Relaxed crystal structures

Zr3PtB3 (R-3m), relaxed in r2SCAN:
{"group": "R-3m", "cell": {"a": 3.295, "c": 63.084}, "sites": [["Zr", "6c", 0, 0, 0.0271], ["Zr", "6c", 0, 0, 0.2391], ["Zr", "6c", 0, 0, 0.472], ["Pt", "6c", 0, 0, 0.3933], ["B", "6c", 0, 0, 0.1151], ["B", "6c", 0, 0, 0.1671], ["B", "6c", 0, 0, 0.3328]]}

Zr3PtB3 (Cmcm), relaxed in r2SCAN:
{"group": "Cmcm", "cell": {"a": 3.501, "b": 9.385, "c": 11.528}, "sites": [["Zr", "8f", 0, 0.2904, 0.1065], ["Zr", "4c", 0, -0.0013, 0.25], ["Pt", "4a", 0, 0, 0], ["B", "8f", 0, 0.5934, 0.1092], ["B", "4c", 0, 0.6884, 0.25]]}

Zr3PtB3 (Cmcm), relaxed in r2SCAN:
{"group": "Cmcm", "cell": {"a": 3.544, "b": 33.247, "c": 3.199}, "sites": [["Zr", "4c", 0.5, 0.0413, 0.75], ["Zr", "4c", 0.5, 0.1225, 0.25], ["Zr", "4c", 0.5, 0.2211, 0.25], ["Pt", "4c", 0, 0.1729, 0.75], ["B", "4c", 0, 0.0137, 0.25], ["B", "4c", 0, 0.0691, 0.25], ["B", "4c", 0, 0.0963, 0.75]]}

Zr3PtB3 (P2/m), relaxed in r2SCAN:
{"group": "P2/m", "cell": {"a": 5.438, "b": 3.177, "c": 22.386, "beta": 95.08}, "sites": [["B", "2m", 0.3334, 0, 0.0002], ["B", "2n", 0.1664, 0.5, -0.0001], ["Zr", "2m", 0.0291, 0, 0.0799], ["Zr", "2n", 0.5291, 0.5, 0.0799], ["B", "2m", 0.3937, 0, 0.1608], ["B", "2m", 0.7227, 0, 0.1603], ["B", "2n", 0.2263, 0.5, 0.1592], ["B", "2n", 0.8896, 0.5, 0.1599], ["Zr", "2m", 0.0849, 0, 0.2343], ["Zr", "2n", 0.5897, 0.5, 0.2416], ["Pt", "2m", 0.7923, 0, 0.3459], ["Zr", "2n", 0.2331, 0.5, 0.3559], ["Pt", "2m", 0.1637, 0, 0.4531], ["Zr", "2n", 0.7113, 0.5, 0.4472]]}

Zr3PtB3 (Cmcm), relaxed in r2SCAN:
{"group": "Cmcm", "cell": {"a": 3.523, "b": 168.467, "c": 3.195}, "sites": [["Zr", "4c", 0.5, 0.0082, 0.75], ["Zr", "4c", 0.5, 0.0245, 0.25], ["Zr", "4c", 0.5, 0.0407, 0.75], ["Zr", "4c", 0.5, 0.057, 0.25], ["Zr", "4c", 0.5, 0.0733, 0.75], ["Zr", "4c", 0.5, 0.0897, 0.25], ["Zr", "4c", 0.5, 0.106, 0.75], ["Zr", "4c", 0.5, 0.1221, 0.25], ["Zr", "4c", 0.5, 0.1416, 0.25], ["Zr", "4c", 0, 0.1534, 0.75], ["Zr", "4c", 0, 0.1731, 0.75], ["Zr", "4c", 0, 0.1927, 0.75], ["Zr", "4c", 0.5, 0.2048, 0.25], ["Zr", "4c", 0.5, 0.2244, 0.25], ["Zr", "4c", 0.5, 0.2439, 0.25], ["Pt", "4c", 0, 0.132, 0.75], ["Pt", "4c", 0.5, 0.1632, 0.25], ["Pt", "4c", 0.5, 0.183, 0.25], ["Pt", "4c", 0, 0.2145, 0.75], ["Pt", "4c", 0, 0.2342, 0.75], ["B", "4c", 0, 0.0027, 0.25], ["B", "4c", 0, 0.0136, 0.25], ["B", "4c", 0, 0.019, 0.75], ["B", "4c", 0, 0.0299, 0.75], ["B", "4c", 0, 0.0353, 0.25], ["B", "4c", 0, 0.0462, 0.25], ["B", "4c", 0, 0.0516, 0.75], ["B", "4c", 0, 0.0625, 0.75], ["B", "4c", 0, 0.0679, 0.25], ["B", "4c", 0, 0.0788, 0.25], ["B", "4c", 0, 0.0842, 0.75], ["B", "4c", 0, 0.0951, 0.75], ["B", "4c", 0, 0.1005, 0.25], ["B", "4c", 0, 0.1114, 0.25], ["B", "4c", 0, 0.1168, 0.75]]}

Zr3Pt2 (I4/mmm), relaxed in r2SCAN:
{"group": "I4/mmm", "cell": {"a": 3.41, "c": 16.732}, "sites": [["Zr", "2a", 0, 0, 0], ["Zr", "4e", 0, 0, 0.1919], ["Pt", "4e", 0, 0, 0.4061]]}

Zr3PtB3 (P2/m), relaxed in r2SCAN:
{"group": "P2/m", "cell": {"a": 7.032, "b": 3.196, "c": 33.9, "beta": 93.71}, "sites": [["Zr", "2m", 0.2663, 0, 0.0033], ["Zr", "2m", 0.852, 0, 0.1011], ["Zr", "2m", 0.3242, 0, 0.0961], ["Zr", "2m", 0.4104, 0, 0.1986], ["Zr", "2m", 0.9005, 0, 0.1958], ["Zr", "2n", 0.6756, 0.5, 0.2564], ["Zr", "2n", 0.1728, 0.5, 0.256], ["Zr", "2m", 0.6991, 0, 0.3373], ["Zr", "2m", 0.1994, 0, 0.3372], ["Zr", "2n", 0.7247, 0.5, 0.4187], ["Zr", "2n", 0.2246, 0.5, 0.4187], ["Zr", "2m", 0.2499, 0, 0.5], ["Pt", "2n", 0.5836, 0.5, 0.0568], ["Pt", "2n", 0.0035, 0.5, 0.0434], ["Pt", "2n", 0.1574, 0.5, 0.1533], ["Pt", "2n", 0.6001, 0.5, 0.1455], ["B", "2m", 0.4319, 0, 0.2828], ["B", "2m", 0.9325, 0, 0.2829], ["B", "2n", 0.4406, 0.5, 0.3101], ["B", "2n", 0.941, 0.5, 0.3101], ["B", "2n", 0.4577, 0.5, 0.3647], ["B", "2n", 0.9578, 0.5, 0.3647], ["B", "2m", 0.4662, 0, 0.3917], ["B", "2m", 0.9663, 0, 0.3917], ["B", "2m", 0.4831, 0, 0.4458], ["B", "2m", 0.9831, 0, 0.4458], ["B", "2n", 0.4915, 0.5, 0.4729], ["B", "2n", 0.9916, 0.5, 0.4729]]}

Zr3PtB3 (Amm2), relaxed in r2SCAN:
{"group": "Amm2", "cell": {"a": 3.208, "b": 3.559, "c": 33.149}, "sites": [["B", "2a", 0, 0, 0.0137], ["B", "2b", 0.5, 0, 0.9862], ["B", "2a", 0, 0, 0.0693], ["B", "2b", 0.5, 0, 0.9307], ["B", "2b", 0.5, 0, 0.0964], ["B", "2a", 0, 0, 0.9028], ["Zr", "2b", 0.5, 0, 0.5415], ["Zr", "2a", 0, 0, 0.4586], ["Zr", "2a", 0, 0, 0.6228], ["Zr", "2b", 0.5, 0, 0.376], ["Pt", "2b", 0.5, 0, 0.1728], ["Zr", "2a", 0, 0, 0.7198], ["Pt", "2b", 0.5, 0, 0.2688], ["Zr", "2a", 0, 0, 0.8172]]}

Zr3PtB3 (Cmmm), relaxed in r2SCAN:
{"group": "Cmmm", "cell": {"a": 6.403, "b": 7.056, "c": 33.542}, "sites": [["Zr", "4e", 0.25, 0.25, 0], ["Zr", "4h", 0.237, 0, 0.5], ["Zr", "8m", 0.25, 0.25, 0.1639], ["Zr", "8n", 0, 0.25, 0.082], ["Zr", "8n", 0, 0.2506, 0.2444], ["Zr", "8n", 0, 0.252, 0.3424], ["Zr", "8o", 0.2443, 0, 0.4015], ["Pt", "8n", 0, 0.2814, 0.4518], ["Pt", "8o", 0.2474, 0, 0.2943], ["B", "4k", 0, 0, 0.0273], ["B", "4k", 0, 0, 0.1363], ["B", "4k", 0, 0, 0.1912], ["B", "4l", 0, 0.5, 0.0273], ["B", "4l", 0, 0.5, 0.1363], ["B", "4l", 0, 0.5, 0.1912], ["B", "8o", 0.25, 0, 0.0545], ["B", "8o", 0.25, 0, 0.109], ["B", "8o", 0.2497, 0, 0.2182]]}

Zr3PtB3 (C2/c), no spin, relaxed in r2SCAN:
{"group": "C2/c", "cell": {"a": 44.499, "b": 3.193, "c": 10.9, "beta": 92.22}, "sites": [["Zr", "8f", 0.0401, 0.0001, 0.0062], ["Zr", "8f", 0.0401, 0.4978, 0.7564], ["Zr", "8f", 0.1179, 0.003, 0.5186], ["Zr", "8f", 0.1197, 0.4843, 0.7695], ["Zr", "8f", 0.1793, 0.2599, 0.1302], ["Zr", "8f", 0.2239, 0.2504, 0.8554], ["Pt", "8f", 0.1739, 0.2585, 0.4007], ["Pt", "8f", 0.2265, 0.2491, 0.5853], ["B", "8f", 0, 0.0012, 0.1668], ["B", "8f", 0, 0.4995, 0.5832], ["B", "8f", 0.0801, 0.0053, 0.1796], ["B", "8f", 0.0802, 0.0048, 0.3454], ["B", "8f", 0.08, 0.4976, 0.5964], ["B", "8f", 0.0801, 0.4988, 0.929]]}

Zr3PtB3 (P1), relaxed in r2SCAN:
{"group": "P1", "cell": {"a": 10.902, "b": 3.208, "c": 30.444, "alpha": 85.82, "beta": 87.56, "gamma": 89.99}, "sites": [["Zr", "1a", 0.138, 0, 0.036], ["Pt", "1a", 0.4047, 0.0247, 0.0372], ["Zr", "1a", 0.6382, 0.5355, 0.0385], ["Pt", "1a", 0.9044, 0.5026, 0.0362], ["Zr", "1a", 0.8603, 0.0589, 0.9654], ["Pt", "1a", 0.5967, 0.0757, 0.9653], ["Zr", "1a", 0.3627, 0.5706, 0.9656], ["Pt", "1a", 0.0954, 0.5564, 0.9644], ["Zr", "1a", 0.8585, -0.0505, 0.1096], ["Pt", "1a", 0.575, 0.0151, 0.1094], ["Zr", "1a", 0.3408, 0.4763, 0.1092], ["Pt", "1a", 0.0736, 0.4386, 0.1068], ["Zr", "1a", 0.1522, 0.1112, 0.8914], ["Pt", "1a", 0.4257, 0.1175, 0.8946], ["Zr", "1a", 0.6516, 0.6211, 0.8916], ["Pt", "1a", 0.9249, 0.6107, 0.8941], ["Zr", "1a", 0.1258, -0.142, 0.1807], ["Zr", "1a", 0.4171, -0.0355, 0.1909], ["Zr", "1a", 0.662, 0.5047, 0.1762], ["Pt", "1a", 0.9001, 0.3369, 0.1884], ["B", "1a", 0.2448, 0.3474, 0.2176], ["Zr", "1a", 0.8788, 0.1683, 0.8258], ["Pt", "1a", 0.6106, 0.1815, 0.8179], ["Zr", "1a", 0.3789, 0.6555, 0.826], ["Pt", "1a", 0.1113, 0.6521, 0.8178], ["Zr", "1a", 0.0531, 0.2917, 0.2728], ["Zr", "1a", 0.548, 0.2864, 0.2728], ["Zr", "1a", 0.2945, 0.7814, 0.2757], ["Zr", "1a", 0.8039, 0.7992, 0.2684], ["Zr", "1a", 0.0345, 0.2095, 0.3883], ["Zr", "1a", 0.5373, 0.2089, 0.3881], ["Zr", "1a", 0.2861, 0.7075, 0.3891], ["Zr", "1a", 0.786, 0.7097, 0.3874], ["Zr", "1a", 0.0218, 0.1283, 0.5051], ["Zr", "1a", 0.5224, 0.1281, 0.5051], ["Zr", "1a", 0.2722, 0.6278, 0.5051], ["Zr", "1a", 0.7721, 0.6284, 0.505], ["Zr", "1a", 0.0084, 0.0475, 0.622], ["Zr", "1a", 0.5083, 0.0472, 0.622], ["Zr", "1a", 0.2582, 0.5452, 0.622], ["Zr", "1a", 0.7581, 0.5494, 0.622], ["Zr", "1a", 0.9946, -0.0347, 0.7362], ["Zr", "1a", 0.4948, -0.0288, 0.7362], ["Zr", "1a", 0.2437, 0.4502, 0.7386], ["Zr", "1a", 0.7437, 0.4834, 0.7385], ["B", "1a", 0.2087, 0.2474, 0.3314], ["B", "1a", 0.3766, 0.2476, 0.3308], ["B", "1a", 0.7109, 0.2517, 0.3277], ["B", "1a", 0.8755, 0.2523, 0.3279], ["B", "1a", 0.1248, 0.7487, 0.3307], ["B", "1a", 0.4606, 0.7485, 0.3302], ["B", "1a", 0.6275, 0.7496, 0.3283], ["B", "1a", 0.9589, 0.7511, 0.3286], ["B", "1a", 0.1955, 0.1682, 0.4469], ["B", "1a", 0.3626, 0.1681, 0.4468], ["B", "1a", 0.6963, 0.169, 0.4464], ["B", "1a", 0.8619, 0.169, 0.4465], ["B", "1a", 0.1118, 0.6684, 0.4468], ["B", "1a", 0.4464, 0.6684, 0.4467], ["B", "1a", 0.6126, 0.6686, 0.4465], ["B", "1a", 0.9454, 0.6687, 0.4466], ["B", "1a", 0.182, 0.0871, 0.5636], ["B", "1a", 0.3484, 0.0869, 0.5636], ["B", "1a", 0.682, 0.0884, 0.5635], ["B", "1a", 0.8483, 0.0885, 0.5636], ["B", "1a", 0.0984, 0.5876, 0.5635], ["B", "1a", 0.4321, 0.5874, 0.5635], ["B", "1a", 0.5984, 0.5879, 0.5635], ["B", "1a", 0.932, 0.5881, 0.5635], ["B", "1a", 0.1686, 0.0015, 0.6809], ["B", "1a", 0.3343, 0.001, 0.6808], ["B", "1a", 0.6685, 0.0118, 0.6808], ["B", "1a", 0.8343, 0.0123, 0.6807], ["B", "1a", 0.0848, 0.5056, 0.6807], ["B", "1a", 0.4176, 0.5043, 0.6807], ["B", "1a", 0.5848, 0.5078, 0.6807], ["B", "1a", 0.9177, 0.5093, 0.6806]]}

Zr3PtB3 (C2/m), relaxed in r2SCAN:
{"group": "C2/m", "cell": {"a": 39.436, "b": 3.564, "c": 8.362, "beta": 93.82}, "sites": [["Zr", "4i", 0.0131, 0, 0.3255], ["Zr", "4i", 0.0397, 0, 0.9768], ["Zr", "4i", 0.0663, 0, 0.6284], ["Zr", "4i", 0.0911, 0, 0.2796], ["Zr", "4i", 0.1189, 0, 0.931], ["Zr", "4i", 0.1456, 0, 0.5761], ["Zr", "4i", 0.2108, 0, 0.9806], ["Zr", "4i", 0.2771, 0, 0.3776], ["Zr", "4i", 0.3426, 0, 0.7783], ["Pt", "4i", 0.1994, 0, 0.3912], ["Pt", "4i", 0.2647, 0, 0.788], ["Pt", "4i", 0.332, 0, 0.1776], ["B", "4i", 0.3908, 0, 0.2899], ["B", "4i", 0.3992, 0, 0.5034], ["B", "4i", 0.4163, 0, 0.9376], ["B", "4i", 0.4249, 0, 0.1534], ["B", "4i", 0.4428, 0, 0.5897], ["B", "4i", 0.4515, 0, 0.8064], ["B", "4i", 0.4693, 0, 0.2403], ["B", "4i", 0.4782, 0, 0.4574], ["B", "4i", 0.4957, 0, 0.8913]]}

Zr3PtB3 (Cm), no spin, relaxed in r2SCAN:
{"group": "Cm", "cell": {"a": 66.53, "b": 3.522, "c": 8.372, "beta": 91.62}, "sites": [["Zr", "2a", 0.0078, 0, 0.3232], ["Zr", "2a", 0.0235, 0, 0.9695], ["Zr", "2a", 0.0392, 0, 0.616], ["Zr", "2a", 0.0547, 0, 0.2626], ["Zr", "2a", 0.0704, 0, 0.9085], ["Zr", "2a", 0.0865, 0, 0.5557], ["Zr", "2a", 0.1007, 0, 0.2013], ["Zr", "2a", 0.1174, 0, 0.8511], ["Zr", "2a", 0.1342, 0, 0.4791], ["Zr", "2a", 0.1778, 0, 0.7274], ["Zr", "2a", 0.1854, 0, 0.2353], ["Zr", "2a", 0.1382, 0.5, 0.1521], ["Zr", "2a", -0.0078, 0, -0.3228], ["Zr", "2a", -0.0235, 0, -0.9691], ["Zr", "2a", -0.0392, 0, -0.6156], ["Zr", "2a", -0.0547, 0, -0.2623], ["Zr", "2a", -0.0704, 0, -0.9081], ["Zr", "2a", -0.0866, 0, -0.5552], ["Zr", "2a", -0.1006, 0, -0.2011], ["Zr", "2a", -0.1172, 0, -0.8497], ["Zr", "2a", -0.1346, 0, -0.4822], ["Zr", "2a", -0.1794, 0, -0.732], ["Zr", "2a", -0.18, 0, -0.2342], ["Zr", "2a", -0.1375, 0.5, -0.1459], ["Zr", "2a", 0.2113, 0.5, 0.9778], ["Zr", "2a", 0.2101, 0.5, 0.5067], ["Zr", "2a", 0.2442, 0, 0.7479], ["Zr", "2a", 0.2375, 0, 0.2485], ["Zr", "2a", 0.2862, 0, 0.0133], ["Zr", "2a", 0.2869, 0, 0.5042], ["Pt", "2a", 0.1451, 0.5, 0.7363], ["Pt", "2a", 0.1688, 0.5, 0.4626], ["Pt", "2a", 0.1719, 0.5, 0.9887], ["Pt", "2a", -0.1452, 0.5, -0.7408], ["Pt", "2a", -0.1704, 0.5, -0.4725], ["Pt", "2a", -0.173, 0.5, -0.9863], ["Pt", "2a", 0.251, 0.5, 0.003], ["Pt", "2a", 0.2504, 0.5, 0.5001], ["Pt", "2a", 0.2789, 0.5, 0.7563], ["Pt", "2a", 0.279, 0.5, 0.26], ["B", "2a", 0.112, 0.5, 0.6286], ["B", "2a", 0.1069, 0.5, 0.4153], ["B", "2a", 0.0964, 0.5, 0.9866], ["B", "2a", 0.0915, 0.5, 0.7717], ["B", "2a", 0.0808, 0.5, 0.3394], ["B", "2a", 0.0755, 0.5, 0.1237], ["B", "2a", 0.0651, 0.5, 0.693], ["B", "2a", 0.0599, 0.5, 0.4782], ["B", "2a", 0.0494, 0.5, 0.047], ["B", "2a", 0.0443, 0.5, 0.8314], ["B", "2a", 0.0338, 0.5, 0.4007], ["B", "2a", 0.0286, 0.5, 0.1853], ["B", "2a", 0.0182, 0.5, 0.754], ["B", "2a", 0.013, 0.5, 0.5389], ["B", "2a", 0.0026, 0.5, 0.108], ["B", "2a", -0.1121, 0.5, -0.6284], ["B", "2a", -0.1072, 0.5, -0.4148], ["B", "2a", -0.0964, 0.5, -0.9864], ["B", "2a", -0.0915, 0.5, -0.7711], ["B", "2a", -0.0809, 0.5, -0.3393], ["B", "2a", -0.0755, 0.5, -0.1233], ["B", "2a", -0.0652, 0.5, -0.6925], ["B", "2a", -0.06, 0.5, -0.4778], ["B", "2a", -0.0494, 0.5, -0.0466], ["B", "2a", -0.0443, 0.5, -0.831], ["B", "2a", -0.0339, 0.5, -0.4003], ["B", "2a", -0.0286, 0.5, -0.1849], ["B", "2a", -0.0182, 0.5, -0.7536], ["B", "2a", -0.013, 0.5, -0.5385], ["B", "2a", -0.0026, 0.5, -0.1076]]}
